Relaxed point defects in Sn2GeO6 (Pbcn)

Each is one defect in a periodic cell, named by the atoms that it adds and removes. Nearby atoms may have rearranged, and its site needn't be the most stable one. Unless it was free, the lattice is the bulk crystal's, which may come from another functional.

One Sn vacancy (Ge16O96Sn31, charge -3, atomic moments summing to 0.8 μB), loosely relaxed in r2SCAN+rVV10:
143
Lattice="0 0 -10.1514 9.1526 0 -5.0757 0 -16.7925 0" pbc="T T T"
Sn 6.93 -13.176 -13.971
Ge 6.858 -1.897 -13.943
O 5.626 -11.765 -13.14
O 5.745 -9.073 -13.147
O 5.82 -3.346 -13.098
O 5.662 -0.697 -13.146
O 5.799 -14.603 -12.968
O 5.602 -6.222 -13.004
O 8.137 -10.552 -12.376
O 7.912 -2.196 -12.386
O 7.906 -16.116 -12.21
O 7.831 -13.403 -12.181
O 7.978 -7.729 -12.222
O 8.113 -5.071 -12.242
Ge 6.865 -14.923 -11.4
Sn 4.577 -12.155 -11.421
Sn 6.864 -9.331 -11.416
Ge 4.577 -6.479 -11.422
Ge 9.152 -6.497 -11.42
Sn 6.883 -3.693 -11.401
Sn 4.577 -0.913 -11.421
O 1.322 -13.402 -10.662
O 1.246 -16.114 -10.632
O 5.666 -16.127 -10.578
O 5.807 -13.478 -10.557
O 1.176 -7.73 -10.619
O 5.743 -7.727 -10.622
O 1.04 -5.071 -10.599
O 5.618 -5.059 -10.588
O 1.016 -10.552 -10.466
O 5.598 -10.581 -10.465
O 1.242 -2.196 -10.455
O 5.847 -2.176 -10.441
O 3.355 -14.603 -9.874
O 7.903 -14.618 -9.818
O 3.552 -6.222 -9.839
O 8.121 -6.234 -9.842
O 3.527 -11.765 -9.701
O 8.114 -11.715 -9.726
O 3.408 -9.073 -9.694
O 7.983 -9.061 -9.688
O 7.902 -3.355 -9.685
O 3.333 -3.347 -9.743
O 3.491 -0.697 -9.695
O 8.056 -0.686 -9.728
Sn 4.562 -15.869 -8.868
Sn 2.222 -13.177 -8.871
Sn 6.864 -13.079 -8.89
Ge 0 -10.305 -8.884
Ge 4.559 -10.337 -8.89
Sn 2.295 -7.485 -8.885
Sn 6.853 -7.485 -8.886
Sn 0 -4.688 -8.882
Sn 4.578 -4.653 -8.876
Ge 2.296 -1.898 -8.898
Ge 6.918 -1.858 -8.866
O 1.046 -11.709 -8.062
O 5.627 -11.711 -8.051
O 1.172 -9.056 -8.075
O 5.734 -9.066 -8.086
O 1.289 -3.4 -8.077
O 5.862 -3.341 -8.061
O 1.204 -0.709 -8.137
O 5.703 -0.673 -8.067
O 5.842 -14.619 -7.902
O 1.025 -6.241 -7.923
O 5.606 -6.218 -7.926
O 1.231 -14.569 -7.82
O 3.551 -10.557 -7.301
O 8.127 -10.559 -7.305
O 3.375 -2.231 -7.33
O 7.917 -2.122 -7.261
O 3.464 -16.142 -7.15
O 8.027 -16.113 -7.161
O 3.366 -13.444 -7.189
O 7.89 -13.409 -7.208
O 7.98 -7.726 -7.155
O 3.536 -5.056 -7.168
O 8.118 -5.068 -7.17
O 3.409 -7.721 -7.147
Sn 0.008 -0.757 -6.543
Ge 2.262 -14.887 -6.376
Sn 0.013 -12.136 -6.361
Sn 6.86 -9.319 -6.352
Sn 6.886 -3.682 -6.351
Ge 6.889 -14.886 -6.315
Sn 4.576 -12.119 -6.345
Sn 9.141 -12.135 -6.33
Sn 2.293 -9.318 -6.339
Ge 4.577 -6.475 -6.346
Sn 2.267 -3.682 -6.339
Sn 4.576 -0.924 -6.345
Sn 9.145 -0.757 -6.147
O 1.126 -16.114 -5.529
O 5.688 -16.142 -5.54
O 1.263 -13.41 -5.482
O 5.787 -13.443 -5.502
O 1.173 -7.726 -5.535
O 5.745 -7.721 -5.544
O 1.035 -5.068 -5.519
O 5.618 -5.056 -5.523
O 1.027 -10.559 -5.387
O 5.601 -10.557 -5.389
O 5.778 -2.231 -5.359
O 1.236 -2.122 -5.428
O 7.921 -14.568 -4.872
O 3.31 -14.619 -4.789
O 3.548 -6.218 -4.766
O 8.128 -6.241 -4.766
O 3.526 -11.71 -4.639
O 8.107 -11.709 -4.629
O 3.418 -9.066 -4.604
O 7.981 -9.056 -4.616
O 7.865 -3.4 -4.612
O 3.292 -3.341 -4.629
O 3.451 -0.673 -4.623
O 7.95 -0.708 -4.552
Sn 0 -15.928 -3.807
Sn 4.592 -15.869 -3.822
Sn 2.289 -13.079 -3.8
Ge 0.001 -10.315 -3.808
Ge 4.594 -10.337 -3.799
Sn 2.3 -7.484 -3.805
Sn 6.858 -7.486 -3.806
Sn 0 -4.687 -3.807
Sn 4.576 -4.653 -3.815
Ge 2.236 -1.857 -3.823
O 1.039 -11.715 -2.965
O 1.171 -9.061 -3.003
O 1.251 -3.355 -3.005
O 1.097 -0.685 -2.961
O 1.25 -14.618 -2.872
O 1.031 -6.234 -2.848
O 3.555 -10.58 -2.225
O 3.307 -2.176 -2.249
O 3.487 -16.127 -2.112
O 3.347 -13.477 -2.134
O 3.411 -7.727 -2.069
O 3.536 -5.059 -2.102
Ge 2.289 -14.922 -1.291
Sn 2.289 -9.33 -1.274
Ge 0.001 -6.497 -1.268
Sn 2.27 -3.693 -1.288

One interstitial O atom (Ge16O97Sn32, charge -2), loosely relaxed in r2SCAN+rVV10:
145
Lattice="0 0 -10.1514 9.1526 0 -5.0757 0 -16.7925 0" pbc="T T T"
Sn 6.884 -7.531 -13.897
Sn 9.129 -4.676 -13.945
O 5.584 -11.784 -13.207
O 5.674 -0.684 -13.169
O 5.773 -9.113 -13.137
O 5.826 -3.337 -13.131
O 5.837 -14.651 -13.025
O 5.61 -6.227 -12.992
O 8.189 -10.504 -12.471
O 7.894 -2.188 -12.389
O 8.016 -16.181 -12.257
O 7.946 -13.592 -12.328
O 7.976 -7.76 -12.163
O 8.097 -5.07 -12.238
Ge 6.835 -14.949 -11.442
Sn 4.741 -12.11 -11.376
Sn 8.977 -12.113 -11.352
Sn 6.854 -9.503 -11.359
Sn 2.346 -9.372 -11.408
Ge 4.599 -6.513 -11.403
Ge 9.129 -6.52 -11.396
Sn 6.859 -3.718 -11.418
Sn 4.559 -0.931 -11.428
O 6.924 -11.701 -10.8
O 5.728 -16.241 -10.619
O 1.112 -16.124 -10.638
O 1.224 -13.481 -10.575
O 1.169 -7.723 -10.625
O 5.785 -7.702 -10.618
O 1.029 -5.062 -10.566
O 5.607 -5.05 -10.586
O 5.625 -13.756 -10.517
O 5.173 -10.202 -10.529
O 1.252 -2.179 -10.467
O 5.822 -2.198 -10.458
O 1.06 -10.584 -10.418
O 7.885 -14.625 -9.895
O 3.239 -14.662 -9.82
O 3.541 -6.212 -9.838
O 8.12 -6.228 -9.817
O 3.554 -11.771 -9.705
O 3.316 -3.34 -9.713
O 7.894 -3.339 -9.707
O 3.459 -0.678 -9.691
O 8.047 -0.679 -9.693
O 7.958 -9.171 -9.628
O 3.281 -9.026 -9.604
O 8.685 -12.066 -9.277
Sn 6.882 -12.974 -9.023
Sn 0.001 -15.864 -8.897
Sn 4.596 -15.83 -8.917
Sn 9.15 -15.845 -8.901
Sn 2.258 -13.055 -8.872
Ge 0.046 -10.296 -8.89
Sn 6.855 -7.513 -8.893
Sn 2.244 -7.448 -8.872
Sn 4.575 -4.681 -8.878
Sn 9.145 -4.68 -8.871
Ge 2.289 -1.892 -8.89
Ge 6.861 -1.886 -8.891
Ge 4.501 -10.251 -8.85
O 5.622 -11.679 -8.089
O 1.247 -3.339 -8.055
O 5.826 -3.331 -8.055
O 1.116 -0.678 -8.087
O 5.695 -0.663 -8.092
O 5.852 -14.588 -7.957
O 1.006 -11.756 -7.995
O 1.151 -9.023 -8.041
O 5.711 -9.036 -8.031
O 1.265 -14.637 -7.923
O 1.015 -6.197 -7.889
O 5.616 -6.218 -7.91
O 3.516 -10.573 -7.294
O 8.157 -10.544 -7.261
O 3.315 -2.18 -7.31
O 7.891 -2.171 -7.311
O 3.461 -16.113 -7.167
O 8.028 -16.121 -7.185
O 3.36 -13.477 -7.209
O 7.844 -13.436 -7.193
O 7.975 -7.711 -7.158
O 3.541 -5.058 -7.171
O 8.125 -5.047 -7.151
O 3.388 -7.708 -7.131
Ge 6.855 -14.867 -6.393
Sn 4.588 -12.122 -6.373
Sn 9.148 -12.14 -6.362
Sn 0.004 -0.914 -6.354
Sn 4.572 -0.894 -6.369
Ge 2.289 -14.861 -6.346
Sn 2.26 -9.31 -6.329
Sn 6.873 -9.303 -6.328
Ge 4.585 -6.511 -6.337
Ge 9.149 -6.511 -6.328
Sn 2.282 -3.728 -6.346
Sn 6.856 -3.713 -6.347
O 5.694 -16.12 -5.557
O 1.288 -13.425 -5.56
O 1.119 -16.12 -5.546
O 5.809 -13.469 -5.519
O 1.161 -7.714 -5.498
O 5.753 -7.718 -5.504
O 1.014 -5.051 -5.511
O 5.602 -5.049 -5.517
O 5.603 -10.566 -5.403
O 0.995 -10.546 -5.372
O 1.252 -2.182 -5.387
O 5.822 -2.171 -5.392
O 3.301 -14.604 -4.757
O 7.887 -14.638 -4.808
O 3.538 -6.208 -4.766
O 3.519 -11.71 -4.694
O 8.125 -11.743 -4.658
O 8.111 -6.231 -4.746
O 3.406 -9.051 -4.612
O 8.012 -9.05 -4.631
O 3.31 -3.344 -4.63
O 7.885 -3.335 -4.636
O 3.448 -0.675 -4.629
O 8.033 -0.676 -4.626
Sn 4.559 -15.87 -3.826
Sn 6.884 -13.092 -3.83
Sn 2.26 -13.003 -3.795
Ge 4.576 -10.312 -3.82
Sn 2.304 -7.469 -3.776
Sn 4.577 -4.684 -3.802
Ge 2.282 -1.895 -3.814
Ge 6.858 -1.888 -3.814
Ge 0.094 -10.318 -3.725
O 1.184 -9.009 -2.955
O 1.242 -3.328 -2.973
O 1.123 -0.658 -3.015
O 1.24 -14.572 -2.848
O 1.044 -6.195 -2.822
O 1.303 -11.564 -2.728
O 3.583 -10.598 -2.274
O 3.309 -2.189 -2.239
O 3.454 -16.122 -2.083
O 3.348 -13.434 -2.089
O 3.431 -7.735 -2.054
O 3.545 -5.063 -2.092
Ge 2.304 -14.855 -1.28
Sn 2.278 -3.733 -1.267
Sn 0.001 -0.899 -1.284

One interstitial O atom (Ge16O97Sn32, charge -1, atomic moments summing to 0.9 μB), loosely relaxed in r2SCAN+rVV10:
145
Lattice="0 0 -10.1514 9.1526 0 -5.0757 0 -16.7925 0" pbc="T T T"
Sn 9.135 -15.874 -13.968
Sn 9.135 -4.677 -13.951
Sn 6.878 -7.51 -13.916
O 5.675 -0.679 -13.165
O 5.617 -11.747 -13.113
O 5.766 -9.091 -13.135
O 5.824 -3.335 -13.129
O 5.821 -14.633 -13.024
O 5.612 -6.223 -12.993
O 8.169 -10.515 -12.481
O 7.889 -2.185 -12.39
O 7.921 -13.542 -12.311
O 8.01 -16.16 -12.247
O 7.984 -7.75 -12.183
O 8.105 -5.068 -12.243
Ge 6.832 -14.92 -11.449
Sn 4.562 -12.133 -11.408
Sn 9.068 -12.112 -11.402
Sn 6.883 -9.433 -11.375
Sn 2.321 -9.331 -11.403
Ge 4.6 -6.511 -11.41
Ge 9.14 -6.509 -11.404
Sn 6.86 -3.722 -11.421
Sn 4.559 -0.925 -11.428
Sn 9.148 -0.918 -11.429
O 5.695 -16.177 -10.624
O 1.101 -16.13 -10.63
O 5.685 -13.605 -10.576
O 1.227 -13.482 -10.584
O 1.173 -7.721 -10.615
O 5.773 -7.728 -10.613
O 1.03 -5.063 -10.575
O 5.614 -5.061 -10.585
O 7.24 -11.616 -10.539
O 5.303 -10.371 -10.539
O 1.247 -2.182 -10.466
O 5.82 -2.191 -10.462
O 1.046 -10.572 -10.437
O 7.871 -14.617 -9.887
O 3.269 -14.643 -9.844
O 3.548 -6.217 -9.844
O 8.121 -6.225 -9.829
O 3.511 -11.753 -9.698
O 3.314 -3.339 -9.715
O 7.89 -3.338 -9.71
O 3.448 -0.676 -9.695
O 8.027 -0.676 -9.699
O 7.985 -9.123 -9.637
O 3.348 -9.034 -9.64
O 8.728 -12.075 -9.217
Sn 6.869 -13.022 -8.965
Sn 4.574 -15.857 -8.904
Sn 9.13 -15.866 -8.9
Sn 2.255 -13.078 -8.873
Ge 0.031 -10.282 -8.904
Ge 4.525 -10.273 -8.866
Sn 2.27 -7.455 -8.872
Sn 6.858 -7.493 -8.887
Sn 4.573 -4.678 -8.882
Sn 9.146 -4.678 -8.877
Ge 2.279 -1.896 -8.89
Ge 6.853 -1.894 -8.891
O 5.612 -11.703 -8.083
O 5.728 -9.057 -8.059
O 1.171 -9.038 -8.061
O 1.246 -3.338 -8.055
O 5.822 -3.333 -8.054
O 1.107 -0.676 -8.086
O 5.686 -0.669 -8.089
O 5.835 -14.602 -7.953
O 1.024 -11.743 -8.025
O 1.256 -14.642 -7.927
O 1.023 -6.206 -7.9
O 5.613 -6.217 -7.913
O 3.53 -10.572 -7.295
O 8.154 -10.543 -7.273
O 3.309 -2.182 -7.313
O 7.885 -2.176 -7.314
O 3.45 -16.128 -7.164
O 8.018 -16.125 -7.173
O 3.348 -13.48 -7.203
O 7.838 -13.444 -7.171
O 7.976 -7.715 -7.155
O 3.54 -5.061 -7.176
O 8.122 -5.052 -7.162
O 3.402 -7.717 -7.138
Ge 2.286 -14.888 -6.353
Ge 6.845 -14.882 -6.374
Sn 4.577 -12.122 -6.363
Sn 9.145 -12.137 -6.354
Sn 4.569 -0.914 -6.361
Sn 9.146 -0.913 -6.358
Sn 2.273 -9.307 -6.334
Sn 6.862 -9.305 -6.335
Ge 4.585 -6.502 -6.341
Ge 9.149 -6.504 -6.334
Sn 2.282 -3.728 -6.347
Sn 6.857 -3.719 -6.348
O 5.681 -16.124 -5.554
O 1.282 -13.437 -5.57
O 1.104 -16.121 -5.546
O 5.798 -13.469 -5.511
O 1.169 -7.719 -5.511
O 5.746 -7.724 -5.515
O 1.022 -5.056 -5.511
O 5.604 -5.053 -5.517
O 5.61 -10.579 -5.382
O 0.997 -10.549 -5.373
O 1.247 -2.182 -5.387
O 5.821 -2.179 -5.388
O 3.29 -14.618 -4.766
O 7.876 -14.631 -4.794
O 3.543 -6.207 -4.771
O 8.112 -6.227 -4.756
O 3.544 -11.735 -4.652
O 8.118 -11.74 -4.656
O 3.403 -9.062 -4.608
O 8.002 -9.044 -4.637
O 3.31 -3.342 -4.634
O 7.886 -3.337 -4.637
O 3.443 -0.675 -4.629
O 8.022 -0.676 -4.627
Sn 4.555 -15.876 -3.821
Sn 6.865 -13.076 -3.824
Sn 2.25 -13.041 -3.816
Ge 4.582 -10.301 -3.802
Sn 2.307 -7.46 -3.789
Sn 4.576 -4.678 -3.804
Ge 2.277 -1.897 -3.813
Ge 6.854 -1.894 -3.813
Ge 0.085 -10.27 -3.73
O 1.185 -9.004 -2.961
O 1.242 -3.33 -2.976
O 1.109 -0.663 -3.014
O 1.214 -14.587 -2.854
O 1.28 -11.605 -2.76
O 1.041 -6.202 -2.829
O 3.547 -10.575 -2.264
O 3.308 -2.185 -2.24
O 3.434 -16.132 -2.089
O 3.313 -13.476 -2.117
O 3.427 -7.729 -2.064
O 3.547 -5.063 -2.094
Ge 2.275 -14.888 -1.281
Sn 2.28 -3.732 -1.272

One interstitial Ge atom (Ge17O96Sn32, charge +4), loosely relaxed in r2SCAN+rVV10:
145
Lattice="0 0 -10.1514 9.1526 0 -5.0757 0 -16.7925 0" pbc="T T T"
Ge 9.146 -10.239 -13.965
O 5.605 -11.718 -13.126
O 5.75 -9.045 -13.143
O 5.813 -3.309 -13.145
O 5.713 -0.63 -13.119
O 5.839 -14.59 -13.011
O 5.629 -6.201 -12.977
O 8.102 -10.573 -12.401
O 7.868 -2.165 -12.372
O 7.954 -13.464 -12.258
O 8.132 -5.072 -12.264
O 8.044 -16.119 -12.209
O 7.991 -7.731 -12.238
Ge 6.894 -14.828 -11.517
Sn 6.849 -3.787 -11.468
Sn 4.594 -12.082 -11.417
Sn 6.867 -9.295 -11.423
Ge 4.578 -6.521 -11.426
Sn 4.576 -0.97 -11.426
O 1.068 -16.084 -10.686
O 5.913 -13.466 -10.595
O 1.229 -13.434 -10.586
O 1.16 -7.739 -10.606
O 5.744 -7.735 -10.605
O 1.031 -5.072 -10.583
O 5.603 -5.067 -10.582
O 1.255 -2.207 -10.469
O 5.853 -2.198 -10.458
O 5.76 -16.101 -10.441
O 1.038 -10.575 -10.444
O 5.643 -10.589 -10.435
O 3.32 -14.48 -9.901
O 3.526 -6.225 -9.871
O 8.124 -6.227 -9.86
O 7.927 -3.387 -9.757
O 7.897 -14.827 -9.717
O 3.559 -11.709 -9.724
O 8.156 -11.747 -9.716
O 3.407 -9.051 -9.702
O 7.986 -9.067 -9.694
O 3.325 -3.34 -9.707
O 3.398 -0.695 -9.726
O 8.007 -0.669 -9.597
Ge 6.863 -16.18 -8.885
Sn 0.007 -15.862 -8.901
Sn 2.258 -12.962 -8.891
Sn 6.866 -12.963 -8.885
Ge 4.568 -10.246 -8.894
Sn 2.281 -7.475 -8.888
Sn 6.866 -7.473 -8.884
Sn 0.006 -4.697 -8.886
Sn 4.553 -4.733 -8.885
Ge 6.866 -2.17 -8.884
Ge 2.256 -1.972 -8.887
Sn 4.131 -15.864 -8.834
O 5.72 -0.667 -8.17
O 5.575 -11.747 -8.052
O 1.165 -9.05 -8.069
O 5.746 -9.067 -8.073
O 1.13 -0.66 -8.124
O 5.833 -14.827 -8.049
O 1.325 -14.626 -7.972
O 1.028 -11.689 -8.035
O 5.804 -3.386 -8.009
O 1.229 -3.319 -8.027
O 1.043 -6.213 -7.913
O 5.609 -6.227 -7.907
O 7.972 -16.102 -7.33
O 3.525 -10.57 -7.331
O 8.089 -10.589 -7.332
O 3.328 -2.158 -7.317
O 7.877 -2.197 -7.309
O 3.364 -13.475 -7.205
O 7.818 -13.466 -7.174
O 3.41 -7.732 -7.165
O 7.989 -7.735 -7.162
O 3.54 -5.067 -7.173
O 8.129 -5.067 -7.185
O 3.411 -16.154 -7.04
Sn 9.137 -12.083 -6.35
Sn 0.026 -0.956 -6.412
Ge 2.287 -14.803 -6.344
Ge 6.836 -14.827 -6.252
Sn 0.012 -12.053 -6.347
Sn 4.566 -12.053 -6.344
Sn 2.289 -9.292 -6.346
Sn 6.865 -9.295 -6.345
Ge 0.008 -6.52 -6.349
Ge 4.571 -6.52 -6.343
Sn 6.883 -3.787 -6.298
Sn 2.29 -3.75 -6.345
Sn 4.554 -0.959 -6.278
O 1.165 -16.152 -5.645
O 5.688 -16.12 -5.559
O 1.215 -13.473 -5.486
O 5.777 -13.464 -5.51
O 1.17 -7.732 -5.526
O 5.741 -7.732 -5.529
O 1.041 -5.067 -5.517
O 5.601 -5.072 -5.502
O 1.054 -10.57 -5.36
O 5.63 -10.573 -5.366
O 1.251 -2.158 -5.374
O 5.864 -2.166 -5.393
O 7.892 -14.591 -4.757
O 3.537 -6.213 -4.779
O 8.103 -6.2 -4.79
O 3.255 -14.624 -4.72
O 3.551 -11.689 -4.656
O 3.35 -3.32 -4.663
O 8.127 -11.718 -4.642
O 3.414 -9.05 -4.623
O 7.982 -9.045 -4.624
O 7.92 -3.308 -4.622
O 3.45 -0.66 -4.567
O 8.019 -0.63 -4.648
Sn 0.441 -15.864 -3.851
Sn 4.571 -15.862 -3.79
Sn 2.322 -12.961 -3.8
Sn 6.866 -12.999 -3.809
Ge 0.011 -10.246 -3.798
Ge 4.586 -10.238 -3.802
Sn 2.298 -7.474 -3.803
Sn 6.866 -7.463 -3.808
Sn 0.028 -4.733 -3.806
Sn 4.574 -4.698 -3.806
Ge 2.323 -1.972 -3.804
Ge 6.866 -1.896 -3.807
O 1.02 -11.71 -2.968
O 1.172 -9.051 -2.99
O 1.254 -3.339 -2.982
O 1.181 -0.696 -2.964
O 1.261 -14.48 -2.79
O 1.053 -6.225 -2.82
O 3.541 -10.574 -2.248
O 3.324 -2.206 -2.221
O 3.349 -13.433 -2.104
O 3.419 -7.739 -2.085
O 3.548 -5.072 -2.108
O 3.51 -16.083 -2.006
Ge 2.29 -14.824 -1.27
Sn 2.289 -9.305 -1.27
Ge 0.002 -6.521 -1.265
Sn 2.29 -3.773 -1.27
Sn 0.003 -0.972 -1.265

One interstitial Ge atom (Ge17O96Sn32, charge +2), loosely relaxed in r2SCAN+rVV10:
145
Lattice="0 0 -10.1514 9.1526 0 -5.0757 0 -16.7925 0" pbc="T T T"
Ge 9.145 -10.24 -13.966
O 5.608 -11.696 -13.127
O 5.749 -9.036 -13.145
O 5.814 -3.331 -13.148
O 5.713 -0.642 -13.12
O 5.834 -14.572 -13.016
O 5.626 -6.21 -12.98
O 8.103 -10.559 -12.398
O 7.871 -2.185 -12.374
O 7.954 -13.447 -12.261
O 8.127 -5.088 -12.263
O 8.046 -16.116 -12.22
O 7.991 -7.732 -12.236
Ge 6.889 -14.828 -11.518
Sn 6.848 -3.786 -11.468
Sn 4.595 -12.079 -11.415
Sn 6.866 -9.294 -11.422
Ge 4.577 -6.521 -11.426
Sn 4.576 -0.969 -11.422
O 1.074 -16.075 -10.683
O 1.229 -13.409 -10.582
O 5.905 -13.438 -10.602
O 1.161 -7.741 -10.608
O 5.742 -7.736 -10.606
O 1.033 -5.088 -10.585
O 5.606 -5.086 -10.583
O 1.245 -2.231 -10.468
O 5.837 -2.235 -10.458
O 5.753 -16.102 -10.442
O 1.034 -10.56 -10.447
O 5.636 -10.569 -10.44
O 3.323 -14.45 -9.91
O 3.528 -6.233 -9.867
O 8.125 -6.237 -9.857
O 7.922 -3.41 -9.755
O 7.888 -14.813 -9.724
O 3.552 -11.684 -9.723
O 8.149 -11.727 -9.711
O 7.986 -9.058 -9.694
O 3.408 -9.042 -9.7
O 3.316 -3.368 -9.704
O 3.386 -0.721 -9.728
O 7.989 -0.694 -9.606
Ge 6.866 -16.181 -8.883
Sn 0.011 -15.862 -8.9
Sn 2.259 -12.956 -8.888
Sn 6.866 -12.978 -8.884
Ge 4.57 -10.247 -8.893
Sn 2.282 -7.476 -8.886
Sn 6.866 -7.476 -8.884
Sn 0.004 -4.701 -8.886
Sn 4.554 -4.734 -8.884
Ge 6.866 -2.167 -8.883
Ge 2.25 -1.979 -8.886
Sn 4.117 -15.865 -8.849
O 5.743 -0.694 -8.161
O 5.583 -11.727 -8.056
O 5.745 -9.058 -8.073
O 1.163 -9.042 -8.07
O 1.131 -0.675 -8.122
O 5.844 -14.814 -8.042
O 1.327 -14.607 -7.974
O 1.03 -11.669 -8.033
O 5.81 -3.41 -8.012
O 1.226 -3.341 -8.027
O 1.04 -6.22 -7.916
O 5.607 -6.237 -7.911
O 7.979 -16.102 -7.325
O 3.53 -10.556 -7.326
O 8.095 -10.569 -7.327
O 3.327 -2.182 -7.319
O 7.894 -2.235 -7.309
O 3.365 -13.45 -7.202
O 7.827 -13.439 -7.165
O 3.409 -7.734 -7.162
O 7.989 -7.736 -7.161
O 3.537 -5.082 -7.173
O 8.125 -5.086 -7.184
O 3.407 -16.142 -7.037
Sn 9.137 -12.079 -6.352
Sn 0.021 -0.953 -6.402
Ge 2.29 -14.796 -6.345
Sn 0.007 -12.05 -6.345
Sn 4.573 -12.05 -6.346
Sn 2.289 -9.292 -6.346
Sn 6.865 -9.293 -6.345
Ge 0.008 -6.518 -6.348
Ge 4.571 -6.518 -6.343
Sn 2.289 -3.751 -6.345
Sn 6.883 -3.785 -6.299
Sn 4.557 -0.953 -6.289
Ge 6.842 -14.828 -6.248
O 1.172 -16.141 -5.653
O 5.686 -16.116 -5.547
O 1.215 -13.449 -5.489
O 5.778 -13.447 -5.506
O 1.169 -7.734 -5.529
O 5.74 -7.732 -5.531
O 1.042 -5.082 -5.518
O 5.605 -5.087 -5.504
O 1.049 -10.556 -5.365
O 5.629 -10.558 -5.369
O 1.252 -2.182 -5.372
O 5.861 -2.185 -5.392
O 7.897 -14.571 -4.75
O 3.539 -6.22 -4.775
O 8.105 -6.21 -4.787
O 3.253 -14.607 -4.717
O 3.549 -11.668 -4.659
O 3.353 -3.341 -4.664
O 8.123 -11.696 -4.641
O 3.415 -9.042 -4.622
O 7.983 -9.036 -4.622
O 7.917 -3.331 -4.618
O 3.448 -0.675 -4.568
O 8.019 -0.642 -4.646
Sn 0.463 -15.865 -3.842
Sn 4.569 -15.862 -3.791
Sn 2.321 -12.956 -3.803
Sn 6.866 -12.995 -3.808
Ge 0.009 -10.247 -3.798
Ge 4.587 -10.24 -3.801
Sn 2.297 -7.476 -3.805
Sn 6.866 -7.463 -3.808
Sn 0.025 -4.734 -3.807
Sn 4.575 -4.701 -3.806
Ge 2.328 -1.98 -3.804
Ge 6.866 -1.898 -3.807
O 1.027 -11.685 -2.968
O 1.171 -9.042 -2.991
O 1.263 -3.368 -2.987
O 1.193 -0.721 -2.963
O 1.257 -14.45 -2.781
O 1.051 -6.233 -2.824
O 3.544 -10.56 -2.244
O 3.334 -2.231 -2.223
O 3.351 -13.409 -2.109
O 3.418 -7.741 -2.084
O 3.546 -5.088 -2.106
O 3.505 -16.075 -2.008
Ge 2.29 -14.812 -1.27
Sn 2.289 -9.307 -1.27
Ge 0.001 -6.521 -1.266
Sn 2.289 -3.774 -1.27
Sn 0.002 -0.969 -1.268
